Relaxed structures from a DFT study of P substituting for Si at the (011) twin boundary in C54 TiSi2

They can include metastable forms and reference structures, such as a clean host or a free molecule. Learned potentials proposed many of the starting structures, and made any amorphous part.

A periodic cell (PSi63Ti32), relaxed in r2SCAN:
96
Lattice="9.5577 0 0 4.7789 8.228 8.5215 4.7789 -8.228 8.5215" pbc="T T T"
Ti 7.168 -0.001 0.002
Si 3.589 -0.726 2.125
Si 8.363 -0.725 2.132
Si 1.196 0.72 2.131
Si 5.972 0.723 2.128
Ti 3.585 2.051 2.123
Ti 8.364 2.051 2.131
Si 9.533 -2.783 4.238
Si 2.395 -1.298 4.249
Ti 7.164 -4.106 4.257
Ti 11.925 -4.098 4.312
Si 4.772 -2.776 4.266
Si 7.163 -1.33 4.269
Ti 4.779 0.006 4.26
Ti 9.558 0 4.262
Si 2.39 1.338 4.259
Si 7.166 1.333 4.257
Si 4.777 2.782 4.256
Si 9.556 2.78 4.262
Ti 10.75 -6.124 6.388
Si 3.636 -4.877 6.393
Si 8.31 -4.877 6.385
Si 5.972 -3.389 6.39
P 10.751 -3.358 6.391
Ti 8.39 -2.079 6.39
Ti 13.11 -2.079 6.387
Si 5.973 -0.719 6.389
Si 10.751 -0.703 6.389
Si 3.585 0.724 6.391
Si 8.357 0.725 6.389
Ti 5.972 2.054 6.388
Ti 10.75 2.06 6.388
Si 3.584 3.391 6.388
Si 8.362 3.391 6.39
Si 5.972 4.838 6.39
Si 10.751 4.837 6.39
Ti 3.582 6.169 6.388
Ti 8.362 6.169 6.388
Ti 7.17 -8.225 8.522
Si 4.78 -6.898 8.524
Si 9.563 -6.891 8.512
Si 7.158 -5.451 8.527
Si 11.962 -5.457 8.531
Ti 4.78 -4.105 8.524
Ti 9.577 -4.098 8.469
Si 7.172 -2.777 8.512
Si 11.968 -2.784 8.54
Si 4.779 -1.33 8.511
Si 9.546 -1.298 8.532
Ti 7.165 0.005 8.521
Ti 11.944 -0.001 8.518
Si 4.778 1.334 8.52
Si 9.554 1.338 8.518
Si 7.165 2.781 8.524
Si 11.944 2.78 8.518
Ti 4.779 4.117 8.522
Ti 9.554 4.119 8.525
Si 7.167 5.449 8.522
Si 11.944 5.45 8.518
Si 9.558 6.896 8.521
Si 14.335 6.89 8.522
Si 10.748 -4.84 10.639
Si 8.368 -3.395 10.636
Ti 5.973 -2.062 10.644
Ti 10.75 -2.062 10.644
Si 13.14 -0.725 10.645
Si 10.748 0.72 10.649
Ti 13.137 2.052 10.646
Si 10.751 3.392 10.648
Si 13.132 4.831 10.64
Si 5.973 -4.836 10.651
Si 13.148 -3.397 10.661
Si 8.356 -0.726 10.653
Si 15.529 0.724 10.652
Ti 8.358 2.051 10.653
Si 15.534 3.388 10.66
Si 8.354 4.833 10.666
Ti 10.749 6.165 10.654
Ti 15.53 6.166 10.653
Ti 7.169 -4.109 12.777
Ti 11.944 -4.111 12.78
Si 9.556 -2.779 12.776
Si 14.337 -2.778 12.78
Si 11.943 -1.337 12.779
Si 16.721 -1.331 12.78
Ti 9.554 0.002 12.78
Ti 14.334 -0.001 12.779
Si 11.943 1.33 12.775
Si 16.718 1.337 12.787
Si 9.563 2.777 12.774
Si 14.317 2.771 12.77
Si 10.752 -0.726 14.91
Si 15.53 -0.714 14.91
Si 13.142 0.718 14.909
Si 17.917 0.717 14.914
Ti 10.751 2.046 14.91

A periodic cell (PSi127Ti64), relaxed in r2SCAN with the first 40 atoms held:
192
Lattice="9.5577 5.9227 0 -9.5577 5.9227 0 0 0 23.9105" pbc="T T T"
Ti -0.637 1.711 0
Ti -4.143 4.672 0
Ti 0.637 4.673 0
Ti 5.416 4.672 0
Ti -5.416 7.634 0
Ti -0.637 7.634 0
Ti 4.142 7.634 0
Ti 0.637 10.595 0
Si -3 2.649 1.154
Si 1.779 2.649 1.154
Si -6.558 5.611 1.154
Si -1.779 5.611 1.154
Si 3 5.611 1.154
Si 7.779 5.611 1.154
Si -3 8.572 1.154
Si 1.779 8.572 1.154
Si 0.604 0.649 1.992
Si -5.383 3.61 1.992
Si -0.604 3.61 1.992
Si 4.175 3.611 1.992
Si -4.175 6.572 1.992
Si 0.604 6.572 1.992
Si 5.383 6.572 1.992
Si -0.604 9.533 1.992
Si 0.604 0.649 21.918
Si -5.383 3.61 21.918
Si -0.604 3.61 21.918
Si 4.175 3.611 21.918
Si -4.175 6.572 21.918
Si 0.604 6.572 21.918
Si 5.383 6.572 21.918
Si -0.604 9.533 21.918
Si -3 2.649 22.756
Si 1.779 2.649 22.756
Si -6.558 5.611 22.756
Si -1.779 5.611 22.756
Si 3 5.611 22.756
Si 7.779 5.611 22.756
Si -3 8.572 22.756
Si 1.779 8.572 22.756
Ti -1.779 1.574 3.03
Ti -3 4.534 3.03
Ti 1.779 4.535 3.028
Ti 6.558 4.533 3.029
Ti -6.557 7.497 3.028
Ti -1.778 7.497 3.029
Ti 3.001 7.496 3.028
Ti 1.779 10.457 3.029
Si 0.588 2.507 3.982
Si -5.367 5.466 3.981
Si -0.589 5.466 3.98
Si 4.191 5.466 3.981
Si -4.189 8.426 3.98
Si 0.59 8.428 3.98
Si 5.368 8.427 3.982
Si -0.591 11.387 3.978
Si -1.788 3.52 5.029
Si 2.993 3.518 5.021
Si -7.77 6.481 5.022
Si -2.989 6.482 5.027
Si 1.789 6.478 5.022
Si 6.566 6.477 5.027
Si -1.789 9.44 5.026
Si 2.993 9.439 5.024
Ti -0.599 1.474 5.978
Ti -4.182 4.438 5.982
Ti 0.595 4.44 5.982
Ti 5.377 4.433 5.979
Ti -5.372 7.4 5.98
Ti -0.595 7.398 5.977
Ti 4.186 7.394 5.982
Ti 0.596 10.363 5.977
Si -2.993 2.391 6.936
Si 1.788 2.399 6.929
Si 7.763 5.349 6.939
Si -6.568 5.359 6.93
Si -1.788 5.364 6.939
Si 2.988 5.358 6.934
Si -2.984 8.318 6.946
Si 1.788 8.318 6.931
Si 0.595 0.454 7.966
Si -5.374 3.407 7.972
Si -0.594 3.407 7.977
Si 4.184 3.412 7.971
Si -4.186 6.369 7.977
Si 0.582 6.371 7.977
Si 5.372 6.353 7.985
Si -0.576 9.337 7.966
Ti -1.78 1.373 8.932
Ti -3.003 4.336 8.925
Ti 1.774 4.339 8.927
Ti -6.561 7.302 8.924
Ti 3.001 7.298 8.927
Ti 1.776 10.27 8.93
Ti 6.576 4.315 8.979
Ti -1.78 7.348 8.981
Si -4.229 8.197 9.944
Si 0.658 8.209 9.944
Si -0.58 11.194 9.948
Si 0.599 2.299 9.962
Si -5.386 5.264 9.959
Si -0.613 5.273 9.96
Si 4.174 5.259 9.968
Si 5.37 8.236 9.957
Si -1.783 3.267 10.8
Si 2.988 3.262 10.803
Si -7.771 6.23 10.809
Si -3.023 6.206 10.8
Si 1.794 6.213 10.802
Si 6.533 6.269 10.811
Si 3.001 9.192 10.802
P -1.779 9.235 10.88
Ti 5.437 4.194 11.936
Ti -0.654 7.201 11.922
Ti 0.613 10.119 11.942
Ti -0.642 1.24 11.954
Ti -4.15 4.201 11.958
Ti 0.63 4.204 11.95
Ti -5.427 7.159 11.962
Ti 4.14 7.169 11.957
Si -1.783 3.269 13.107
Si 2.997 3.268 13.107
Si -7.787 6.226 13.11
Si -3.009 6.224 13.105
Si 1.776 6.226 13.104
Si 6.551 6.231 13.112
Si -1.759 9.208 13.133
Si 2.994 9.192 13.108
Si 0.598 2.307 13.946
Si -0.612 5.274 13.936
Si 4.177 5.264 13.941
Si -4.178 8.228 13.946
Si 0.605 8.222 13.941
Si -0.6 11.206 13.95
Si -5.39 5.266 13.951
Si 5.375 8.229 13.953
Ti -1.784 1.386 14.981
Ti -3.005 4.343 14.982
Ti 1.774 4.345 14.978
Ti 6.551 4.344 14.982
Ti -6.562 7.307 14.978
Ti -1.786 7.306 14.975
Ti 2.994 7.304 14.976
Ti 1.772 10.264 14.982
Si 0.588 0.451 15.936
Si -5.375 3.409 15.935
Si -0.594 3.413 15.932
Si 4.185 3.413 15.932
Si -4.194 6.372 15.933
Si 0.582 6.373 15.931
Si 5.363 6.372 15.934
Si -0.596 9.333 15.928
Si -2.995 2.399 16.978
Si 1.785 2.401 16.976
Si -6.571 5.359 16.977
Si -1.793 5.358 16.978
Si 2.987 5.358 16.976
Si 7.765 5.358 16.978
Si -2.995 8.321 16.977
Si 1.784 8.319 16.976
Ti -0.599 1.477 17.933
Ti -4.187 4.442 17.929
Ti 0.592 4.443 17.928
Ti 5.371 4.442 17.929
Ti -5.378 7.398 17.933
Ti -0.599 7.399 17.931
Ti 4.18 7.398 17.934
Ti 0.592 10.364 17.926
Si -1.79 3.519 18.887
Si 2.989 3.519 18.886
Si -7.772 6.481 18.885
Si -2.993 6.482 18.886
Si 1.786 6.482 18.885
Si 6.564 6.482 18.886
Si -1.79 9.442 18.885
Si 2.989 9.441 18.886
Si 0.588 2.507 19.929
Si -5.37 5.467 19.93
Si -0.59 5.468 19.93
Si 4.188 5.467 19.93
Si -4.191 8.43 19.929
Si 0.587 8.43 19.929
Si 5.366 8.43 19.929
Si -0.59 11.389 19.93
Ti -1.779 1.575 20.881
Ti -3.001 4.534 20.884
Ti 1.778 4.534 20.884
Ti 6.557 4.534 20.884
Ti -6.558 7.498 20.881
Ti -1.779 7.498 20.881
Ti 2.999 7.498 20.881
Ti 1.778 10.456 20.884

A periodic cell (PSi127Ti64), relaxed in r2SCAN with the first 40 atoms held:
192
Lattice="9.5577 5.9227 0 -9.5577 5.9227 0 0 0 23.9105" pbc="T T T"
Ti -0.637 1.711 0
Ti -4.143 4.672 0
Ti 0.637 4.673 0
Ti 5.416 4.672 0
Ti -5.416 7.634 0
Ti -0.637 7.634 0
Ti 4.142 7.634 0
Ti 0.637 10.595 0
Si -3 2.649 1.154
Si 1.779 2.649 1.154
Si -6.558 5.611 1.154
Si -1.779 5.611 1.154
Si 3 5.611 1.154
Si 7.779 5.611 1.154
Si -3 8.572 1.154
Si 1.779 8.572 1.154
Si 0.604 0.649 1.992
Si -5.383 3.61 1.992
Si -0.604 3.61 1.992
Si 4.175 3.611 1.992
Si -4.175 6.572 1.992
Si 0.604 6.572 1.992
Si 5.383 6.572 1.992
Si -0.604 9.533 1.992
Si 0.604 0.649 21.918
Si -5.383 3.61 21.918
Si -0.604 3.61 21.918
Si 4.175 3.611 21.918
Si -4.175 6.572 21.918
Si 0.604 6.572 21.918
Si 5.383 6.572 21.918
Si -0.604 9.533 21.918
Si -3 2.649 22.756
Si 1.779 2.649 22.756
Si -6.558 5.611 22.756
Si -1.779 5.611 22.756
Si 3 5.611 22.756
Si 7.779 5.611 22.756
Si -3 8.572 22.756
Si 1.779 8.572 22.756
Ti -1.779 1.574 3.029
Ti -3 4.533 3.028
Ti 1.778 4.533 3.028
Ti 6.557 4.534 3.029
Ti -6.558 7.497 3.029
Ti -1.779 7.497 3.029
Ti 3 7.497 3.028
Ti 1.779 10.457 3.028
Si 0.588 2.503 3.982
Si -5.37 5.467 3.979
Si -0.59 5.464 3.977
Si 4.189 5.466 3.98
Si -4.191 8.428 3.979
Si 0.588 8.431 3.98
Si 5.368 8.427 3.981
Si -0.588 11.389 3.979
Si -1.787 3.517 5.026
Si 2.989 3.517 5.025
Si -7.77 6.48 5.023
Si -2.992 6.477 5.023
Si 1.783 6.48 5.018
Si 6.568 6.478 5.026
Si -1.786 9.445 5.024
Si 2.99 9.441 5.023
Ti -0.597 1.471 5.983
Ti -4.184 4.433 5.975
Ti 0.594 4.438 5.979
Ti 5.374 4.438 5.979
Ti -5.375 7.401 5.982
Ti -0.597 7.398 5.974
Ti 4.184 7.399 5.979
Ti 0.593 10.363 5.982
Si -2.992 2.391 6.934
Si 1.785 2.39 6.936
Si 7.76 5.349 6.947
Si -6.57 5.358 6.931
Si -1.787 5.357 6.93
Si 2.98 5.372 6.925
Si -2.989 8.306 6.905
Si 1.786 8.321 6.929
Si 0.591 0.445 7.974
Si -5.369 3.41 7.976
Si -0.596 3.409 7.974
Si 4.156 3.437 7.951
Si -4.189 6.348 7.95
Si 0.585 6.376 7.97
Si 5.37 6.364 7.987
Si -0.593 9.325 7.975
Ti -1.782 1.382 8.933
Ti -3.003 4.343 8.927
Ti 1.772 4.346 8.917
Ti -6.523 7.322 8.948
Ti -1.805 7.322 8.941
Ti 2.997 7.304 8.926
Ti 1.777 10.263 8.926
Ti 6.533 4.291 8.956
Si -0.599 5.27 9.948
Si 0.595 2.308 9.957
Si -5.387 5.24 9.951
Si 4.158 5.269 9.961
P -4.157 8.198 9.985
Si 0.611 8.222 9.96
Si 5.383 8.223 9.962
Si -0.587 11.209 9.958
Si -1.782 3.272 10.803
Si 2.933 3.297 10.823
Si -7.773 6.237 10.797
Si -2.969 6.203 10.806
Si 1.78 6.228 10.803
Si 6.552 6.215 10.798
Si -1.699 9.224 10.819
Si 2.994 9.186 10.804
Ti 5.413 4.172 11.928
Ti -5.398 7.197 11.917
Ti -0.64 1.244 11.955
Ti -4.144 4.206 11.953
Ti 0.629 4.209 11.958
Ti -0.64 7.162 11.956
Ti 4.141 7.166 11.955
Ti 0.641 10.136 11.954
Si -1.781 3.268 13.109
Si 2.995 3.265 13.114
Si -7.778 6.235 13.106
Si -3.001 6.232 13.109
Si 1.776 6.227 13.111
Si 6.551 6.221 13.103
Si -1.777 9.19 13.117
Si 3.003 9.193 13.11
Si 0.6 2.308 13.95
Si -5.387 5.277 13.938
Si 4.179 5.262 13.94
Si 0.603 8.23 13.948
Si 5.383 8.225 13.948
Si -0.604 11.192 13.949
Si -0.607 5.267 13.954
Si -4.179 8.224 13.953
Ti -1.782 1.382 14.978
Ti -3.003 4.343 14.981
Ti 1.777 4.343 14.985
Ti 6.555 4.341 14.984
Ti -6.559 7.307 14.982
Ti -1.781 7.306 14.983
Ti 3 7.305 14.978
Ti 1.778 10.267 14.982
Si 0.588 0.45 15.935
Si -5.371 3.411 15.933
Si -0.592 3.409 15.936
Si 4.187 3.413 15.934
Si -4.193 6.373 15.933
Si 0.589 6.373 15.935
Si 5.367 6.372 15.933
Si -0.59 9.332 15.936
Si -2.992 2.398 16.977
Si 1.786 2.399 16.978
Si -6.569 5.358 16.978
Si -1.79 5.358 16.979
Si 2.99 5.359 16.979
Si 7.769 5.358 16.978
Si -2.993 8.32 16.979
Si 1.787 8.322 16.976
Ti -0.596 1.475 17.934
Ti -4.184 4.442 17.929
Ti 0.595 4.442 17.93
Ti 5.374 4.442 17.93
Ti -5.376 7.398 17.933
Ti -0.597 7.398 17.934
Ti 4.183 7.399 17.933
Ti 0.596 10.365 17.93
Si -1.788 3.518 18.887
Si 2.991 3.519 18.887
Si -7.77 6.481 18.887
Si -2.991 6.481 18.886
Si 1.788 6.482 18.886
Si 6.567 6.481 18.886
Si -1.788 9.441 18.888
Si 2.991 9.441 18.887
Si 0.589 2.507 19.93
Si -5.368 5.467 19.93
Si -0.589 5.467 19.93
Si 4.19 5.467 19.93
Si -4.19 8.43 19.93
Si 0.589 8.43 19.93
Si 5.368 8.43 19.93
Si -0.589 11.39 19.93
Ti -1.778 1.575 20.881
Ti -3 4.534 20.884
Ti 1.779 4.534 20.884
Ti 6.558 4.534 20.884
Ti -6.557 7.498 20.881
Ti -1.779 7.498 20.881
Ti 3 7.497 20.881
Ti 1.779 10.456 20.884

A slab (PSi127Ti64), relaxed in r2SCAN with the first 40 atoms held:
192
Lattice="9.5577 5.9227 0 -9.5577 5.9227 0 0 0 36.36" pbc="T T F"
Si 0.636 0.672 14.702
Si -5.349 3.63 14.705
Si -0.57 3.63 14.705
Si 4.209 3.63 14.705
Si -4.143 6.595 14.702
Si 0.636 6.595 14.702
Si 5.415 6.595 14.702
Si -0.57 9.553 14.705
Si -2.964 2.669 15.547
Si 1.815 2.669 15.547
Si -6.527 5.633 15.548
Si -1.748 5.633 15.548
Si 3.031 5.633 15.548
Si 7.81 5.633 15.548
Si -2.964 8.592 15.547
Si 1.815 8.592 15.547
Ti -0.604 1.732 16.701
Ti -4.108 4.691 16.7
Ti 0.671 4.692 16.7
Ti 5.45 4.691 16.7
Ti -5.383 7.656 16.701
Ti -0.604 7.655 16.701
Ti 4.175 7.655 16.701
Ti 0.671 10.614 16.7
Si -2.963 2.673 17.856
Si 1.816 2.673 17.856
Si -6.526 5.635 17.856
Si -1.747 5.635 17.856
Si 3.032 5.635 17.856
Si 7.811 5.635 17.856
Si -2.963 8.596 17.856
Si 1.816 8.596 17.856
Si 0.637 0.671 18.694
Si -5.348 3.632 18.695
Si -0.569 3.632 18.695
Si 4.21 3.632 18.695
Si -4.142 6.594 18.694
Si 0.637 6.594 18.694
Si 5.416 6.594 18.694
Si -0.569 9.555 18.695
Si -0.098 3.003 6.525
Si -5.026 3.115 6.494
Si -0.235 8.993 6.494
P 4.491 3.194 6.664
Si 4.169 5.429 6.814
Si -0.615 5.282 6.909
Si -5.45 5.368 6.902
Si -0.667 11.253 6.902
Ti 6.583 4.29 7.748
Ti 1.822 10.202 7.746
Ti -1.774 1.41 7.794
Ti -2.966 4.296 7.757
Ti 1.856 4.294 7.76
Ti -1.735 7.292 7.814
Ti 3.01 7.34 7.794
Ti -6.561 7.358 7.802
Si 0.662 0.411 8.722
Si -4.114 6.336 8.732
Si 0.671 6.327 8.733
Si 5.427 6.325 8.738
Si -5.339 3.398 8.82
Si -0.56 3.393 8.815
Si -0.565 9.318 8.813
Si 4.178 3.387 8.906
Si -2.969 2.437 9.724
Si 1.792 2.432 9.737
Si -1.724 5.346 9.736
Si -6.508 5.356 9.717
Si 3.048 5.378 9.734
Si 7.831 5.357 9.717
Si -2.961 8.361 9.715
Si 1.808 8.361 9.728
Ti -0.567 1.473 10.703
Ti -4.133 4.472 10.724
Ti 0.646 4.47 10.733
Ti 5.432 4.473 10.727
Ti -5.345 7.394 10.703
Ti -0.565 7.398 10.698
Ti 4.215 7.404 10.709
Ti 0.643 10.395 10.722
Si -1.754 3.523 11.687
Si 3.026 3.527 11.682
Si -7.729 6.502 11.671
Si -2.947 6.505 11.669
Si 1.83 6.506 11.672
Si 6.61 6.511 11.668
Si -1.752 9.45 11.684
Si 3.023 9.451 11.685
Si 0.619 2.514 12.721
Si -5.333 5.477 12.725
Si -0.557 5.479 12.724
Si 4.226 5.479 12.725
Si -4.156 8.439 12.719
Si 0.62 8.441 12.717
Si 5.4 8.441 12.721
Si -0.555 11.4 12.724
Ti -1.749 1.592 13.671
Ti -2.965 4.552 13.674
Ti 1.814 4.553 13.671
Ti 6.593 4.553 13.672
Ti -6.528 7.516 13.668
Ti -1.75 7.516 13.67
Ti 3.03 7.517 13.67
Ti 1.813 10.475 13.674
Ti -1.744 1.595 19.729
Ti -2.966 4.556 19.727
Ti 1.812 4.557 19.727
Ti 6.591 4.557 19.727
Ti -6.523 7.518 19.729
Ti -1.744 7.518 19.729
Ti 3.035 7.518 19.729
Ti 1.813 10.479 19.727
Si 0.624 2.529 20.683
Si -5.334 5.488 20.682
Si -0.556 5.488 20.682
Si 4.224 5.487 20.682
Si -4.155 8.452 20.683
Si 0.624 8.452 20.683
Si 5.403 8.452 20.683
Si -0.555 11.41 20.682
Si -1.756 3.54 21.724
Si 3.023 3.54 21.724
Si -7.737 6.497 21.721
Si -2.958 6.497 21.721
Si 1.821 6.497 21.722
Si 6.6 6.497 21.721
Si -1.756 9.463 21.724
Si 3.023 9.463 21.724
Ti -0.562 1.498 22.678
Ti -4.153 4.46 22.681
Ti 0.626 4.46 22.681
Ti 5.405 4.46 22.681
Ti -5.341 7.42 22.678
Ti -0.562 7.42 22.678
Ti 4.217 7.42 22.678
Ti 0.626 10.383 22.681
Si -2.954 2.422 23.634
Si 1.825 2.422 23.634
Si -6.538 5.382 23.639
Si -1.76 5.382 23.639
Si 3.019 5.382 23.639
Si 7.798 5.382 23.639
Si -2.954 8.345 23.634
Si 1.825 8.345 23.634
Si 0.633 0.456 24.668
Si -5.336 3.437 24.684
Si -0.557 3.437 24.684
Si 4.222 3.437 24.684
Si -4.146 6.379 24.668
Si 0.633 6.379 24.667
Si 5.412 6.379 24.668
Si -0.557 9.36 24.684
Ti -1.743 1.409 25.631
Ti -6.522 7.332 25.631
Ti -1.743 7.332 25.631
Ti 3.036 7.332 25.631
Ti -2.955 4.339 25.654
Ti 1.823 4.339 25.654
Ti 6.602 4.339 25.654
Ti 1.824 10.262 25.654
Si 0.665 2.294 26.633
Si -5.355 5.305 26.632
Si -0.576 5.305 26.632
Si 4.203 5.305 26.633
Si -4.114 8.217 26.633
Si 0.665 8.217 26.633
Si 5.444 8.217 26.633
Si -0.576 11.227 26.632
Si -7.723 6.259 27.54
Si -2.944 6.259 27.54
Si 1.834 6.259 27.54
Si 6.613 6.259 27.54
Si -1.722 3.275 27.624
Si 3.057 3.275 27.624
Si -1.722 9.198 27.624
Si 3.057 9.198 27.624
Ti -0.564 1.225 28.611
Ti -4.158 4.274 28.557
Ti 0.621 4.274 28.557
Ti 5.399 4.274 28.557
Ti -5.343 7.148 28.611
Ti -0.564 7.148 28.611
Ti 4.215 7.148 28.611
Ti 0.62 10.197 28.557
Si -3.042 2.277 29.452
Si 1.737 2.277 29.452
Si -3.042 8.2 29.452
Si 1.737 8.2 29.452
Si -7.384 5.938 29.86
Si -2.605 5.938 29.86
Si 2.174 5.938 29.86
Si 6.953 5.938 29.86

A slab (PSi127Ti64), relaxed in r2SCAN with the first 40 atoms held:
192
Lattice="9.5577 5.9227 0 -9.5577 5.9227 0 0 0 36.36" pbc="T T F"
Si 0.636 0.672 14.702
Si -5.349 3.63 14.705
Si -0.57 3.63 14.705
Si 4.209 3.63 14.705
Si -4.143 6.595 14.702
Si 0.636 6.595 14.702
Si 5.415 6.595 14.702
Si -0.57 9.553 14.705
Si -2.964 2.669 15.547
Si 1.815 2.669 15.547
Si -6.527 5.633 15.548
Si -1.748 5.633 15.548
Si 3.031 5.633 15.548
Si 7.81 5.633 15.548
Si -2.964 8.592 15.547
Si 1.815 8.592 15.547
Ti -0.604 1.732 16.701
Ti -4.108 4.691 16.7
Ti 0.671 4.692 16.7
Ti 5.45 4.691 16.7
Ti -5.383 7.656 16.701
Ti -0.604 7.655 16.701
Ti 4.175 7.655 16.701
Ti 0.671 10.614 16.7
Si -2.963 2.673 17.856
Si 1.816 2.673 17.856
Si -6.526 5.635 17.856
Si -1.747 5.635 17.856
Si 3.032 5.635 17.856
Si 7.811 5.635 17.856
Si -2.963 8.596 17.856
Si 1.816 8.596 17.856
Si 0.637 0.671 18.694
Si -5.348 3.632 18.695
Si -0.569 3.632 18.695
Si 4.21 3.632 18.695
Si -4.142 6.594 18.694
Si 0.637 6.594 18.694
Si 5.416 6.594 18.694
Si -0.569 9.555 18.695
Si 4.493 3.141 6.505
Si -5.128 3.206 6.525
Si -0.515 3.163 6.464
Si -0.735 9.937 6.608
P -5.39 5.437 6.787
Si -0.638 5.426 6.841
Si 0.61 8.013 6.773
Si 4.073 5.384 6.923
Ti -2.98 4.334 7.683
Ti 1.773 4.29 7.726
Ti 1.921 10.239 7.717
Ti -1.588 1.222 7.827
Ti 6.521 4.308 7.827
Ti -6.503 7.291 7.825
Ti -1.747 7.442 7.769
Ti 2.924 7.399 7.755
Si -4.112 6.342 8.732
Si 0.642 6.377 8.688
Si 5.448 6.383 8.71
Si -0.577 3.379 8.802
Si 4.174 3.408 8.834
Si -8.811 6.349 8.759
Si -5.324 3.362 8.864
Si -0.554 9.372 8.876
Si -2.942 2.438 9.645
Si 1.805 2.432 9.722
Si -1.737 5.374 9.69
Si 3.022 5.386 9.69
Si -2.984 8.369 9.749
Si -6.514 5.341 9.787
Si 7.792 5.349 9.807
Si 1.822 8.367 9.781
Ti -0.562 1.483 10.692
Ti -4.122 4.464 10.714
Ti 0.632 4.468 10.711
Ti 5.403 4.49 10.723
Ti -5.338 7.401 10.705
Ti -0.565 7.416 10.702
Ti 4.217 7.397 10.712
Ti 0.655 10.394 10.765
Si -1.765 3.529 11.664
Si 3.02 3.53 11.678
Si -7.716 6.507 11.674
Si -2.947 6.501 11.661
Si 1.823 6.49 11.68
Si 6.599 6.513 11.682
Si -1.761 9.441 11.697
Si 3.035 9.448 11.697
Si 0.619 2.518 12.715
Si -5.327 5.481 12.723
Si -0.556 5.469 12.722
Si 4.218 5.48 12.727
Si -4.154 8.44 12.717
Si 0.624 8.433 12.724
Si 5.399 8.447 12.72
Si -0.563 11.408 12.728
Ti -1.75 1.596 13.669
Ti 1.812 4.548 13.672
Ti -2.964 4.554 13.67
Ti 6.59 4.553 13.677
Ti -6.525 7.521 13.67
Ti -1.748 7.507 13.671
Ti 3.031 7.515 13.675
Ti 1.812 10.475 13.672
Ti -1.744 1.595 19.729
Ti -2.966 4.557 19.727
Ti 1.812 4.556 19.727
Ti 6.592 4.557 19.727
Ti -6.523 7.518 19.729
Ti -1.744 7.518 19.729
Ti 3.035 7.518 19.73
Ti 1.812 10.479 19.727
Si 0.623 2.529 20.683
Si -5.334 5.488 20.682
Si -0.556 5.488 20.682
Si 4.224 5.488 20.681
Si -4.155 8.451 20.683
Si 0.623 8.452 20.683
Si 5.403 8.452 20.683
Si -0.556 11.411 20.682
Si -1.756 3.54 21.724
Si 3.023 3.54 21.724
Si -7.737 6.497 21.721
Si -2.958 6.497 21.721
Si 1.821 6.497 21.721
Si 6.6 6.497 21.721
Si -1.756 9.463 21.725
Si 3.023 9.463 21.724
Ti -0.562 1.498 22.679
Ti -4.153 4.46 22.681
Ti 0.626 4.46 22.681
Ti 5.405 4.46 22.681
Ti -5.341 7.42 22.678
Ti -0.562 7.42 22.678
Ti 4.217 7.421 22.678
Ti 0.626 10.383 22.681
Si -2.954 2.422 23.635
Si 1.825 2.422 23.635
Si -6.538 5.382 23.64
Si -1.76 5.382 23.639
Si 3.019 5.382 23.639
Si 7.798 5.382 23.639
Si -2.954 8.345 23.635
Si 1.825 8.345 23.635
Si 0.634 0.456 24.668
Si -5.336 3.437 24.684
Si -0.557 3.437 24.684
Si 4.222 3.437 24.684
Si -4.145 6.379 24.668
Si 0.633 6.379 24.667
Si 5.412 6.379 24.667
Si -0.557 9.36 24.684
Ti -1.743 1.41 25.631
Ti -6.521 7.332 25.631
Ti -1.743 7.332 25.631
Ti 3.036 7.332 25.631
Ti -2.955 4.339 25.654
Ti 1.824 4.339 25.654
Ti 6.603 4.339 25.654
Ti 1.824 10.262 25.655
Si 0.665 2.295 26.634
Si -5.355 5.305 26.633
Si -0.576 5.305 26.632
Si 4.203 5.305 26.632
Si -4.114 8.217 26.634
Si 0.665 8.217 26.633
Si 5.443 8.217 26.633
Si -0.576 11.227 26.633
Si -7.723 6.259 27.54
Si -2.944 6.259 27.54
Si 1.834 6.259 27.54
Si 6.613 6.259 27.54
Si -1.721 3.275 27.624
Si 3.057 3.275 27.624
Si -1.722 9.198 27.624
Si 3.058 9.198 27.624
Ti -0.564 1.225 28.611
Ti -4.158 4.274 28.557
Ti 0.62 4.274 28.558
Ti 5.399 4.274 28.558
Ti -5.343 7.148 28.611
Ti -0.564 7.148 28.611
Ti 4.215 7.148 28.611
Ti 0.621 10.197 28.558
Si -3.042 2.277 29.452
Si 1.737 2.278 29.452
Si -3.042 8.2 29.452
Si 1.737 8.2 29.452
Si -7.385 5.939 29.86
Si -2.605 5.939 29.86
Si 2.174 5.938 29.86
Si 6.952 5.939 29.86
